Relaxed crystal structures

Li2Ni3O5 (C2/m), relaxed in r2SCAN+U:
{"group": "C2/m", "cell": {"a": 9.557, "b": 2.825, "c": 7.093, "beta": 117.59}, "sites": [["Ni", "2a", 0, 0, 0], ["Ni", "4i", 0.3997, 0, 0.5988], ["Li", "4i", 0.2034, 0, 0.8035], ["O", "4i", 0.1967, 0, 0.3091], ["O", "4i", 0.5862, 0, 0.9059], ["O", "2c", 0, 0, 0.5]]}

Li5Ni6O9 (P1), relaxed in r2SCAN+U:
{"group": "P1", "cell": {"a": 5.203, "b": 5.208, "c": 7.607, "alpha": 76.47, "beta": 83.87, "gamma": 60.55}, "sites": [["Li", "1a", 0, 0, 0], ["Li", "1a", 0.0223, 0.2848, 0.1705], ["Li", "1a", 0.3318, 0.5872, 0.1705], ["Li", "1a", 0.6289, 0.9893, 0.1687], ["Li", "1a", 0.6593, 0.6817, 0.9974], ["Ni", "1a", 0.0047, 0.7497, 0.757], ["Ni", "1a", 0.3275, 0.093, 0.7552], ["Ni", "1a", 0.331, 0.8592, 0.4297], ["Ni", "1a", 0.6545, 0.4214, 0.7588], ["Ni", "1a", 0.6716, 0.1942, 0.4309], ["Ni", "1a", 0.9908, 0.5315, 0.4304], ["O", "1a", 0.3297, 0.2445, 0.2951], ["O", "1a", 0.3297, 0.7114, 0.9082], ["O", "1a", 0.3521, 0.4708, 0.6017], ["O", "1a", 0.6655, 0.5855, 0.2654], ["O", "1a", 0.6683, 0.0429, 0.9018], ["O", "1a", 0.668, 0.7886, 0.5978], ["O", "1a", 0.9695, 0.3742, 0.8987], ["O", "1a", 0.996, 0.1406, 0.5911], ["O", "1a", 0.9967, 0.9162, 0.2676]]}

Li5NiO4 (Pmmn), relaxed in r2SCAN+U:
{"group": "Pmmn", "origin": 1, "cell": {"a": 6.472, "b": 6.288, "c": 4.639}, "sites": [["Ni", "2a", 0, 0, 0.2252], ["Li", "2b", 0, 0.5, 0.2087], ["Li", "8g", 0.1995, 0.2418, 0.7474], ["O", "4e", 0, 0.2464, 0.4408], ["O", "4f", 0.2422, 0, 0.0098]]}

LiNiOF (Pmmn), relaxed in r2SCAN+U:
{"group": "Pmmn", "origin": 1, "cell": {"a": 2.967, "b": 4.081, "c": 5.878}, "sites": [["Ni", "2a", 0, 0, 0.1139], ["Li", "2a", 0, 0, 0.6409], ["O", "2b", 0, 0.5, 0.1216], ["F", "2b", 0, 0.5, 0.6181]]}

Li2NiO2 (Cmc21), relaxed in r2SCAN+U:
{"group": "Cmc2_1", "cell": {"a": 2.997, "b": 11.365, "c": 9.947}, "sites": [["Ni", "4a", 0, -0.0069, 0], ["Ni", "4a", 0, 0.3861, 0.7223], ["O", "4a", 0, 0.0116, 0.714], ["O", "4a", 0, 0.7552, 0.7186], ["O", "4a", 0, 0.3726, 0.9546], ["O", "4a", 0, 0.6208, -0.0045], ["Li", "4a", 0, 0.5917, 0.8032], ["Li", "4a", 0, 0.1698, 0.6571], ["Li", "4a", 0, 0.7871, 0.8948], ["Li", "4a", 0, 0.2096, 0.0377]]}

LiNiOF (Pmc21), relaxed in r2SCAN+U:
{"group": "Pmc2_1", "cell": {"a": 2.943, "b": 5.883, "c": 8.436}, "sites": [["Li", "2a", 0, 0.2384, 0], ["Li", "2b", 0.5, 0.0114, 0.2744], ["Ni", "2a", 0, 0.2416, 0.5318], ["Ni", "2b", 0.5, 0.494, 0.2784], ["O", "2a", 0, 0.2569, 0.3016], ["O", "2a", 0, 0.262, 0.7631], ["F", "2b", 0.5, 0.0127, 0.0297], ["F", "2b", 0.5, 0.4786, 0.0293]]}
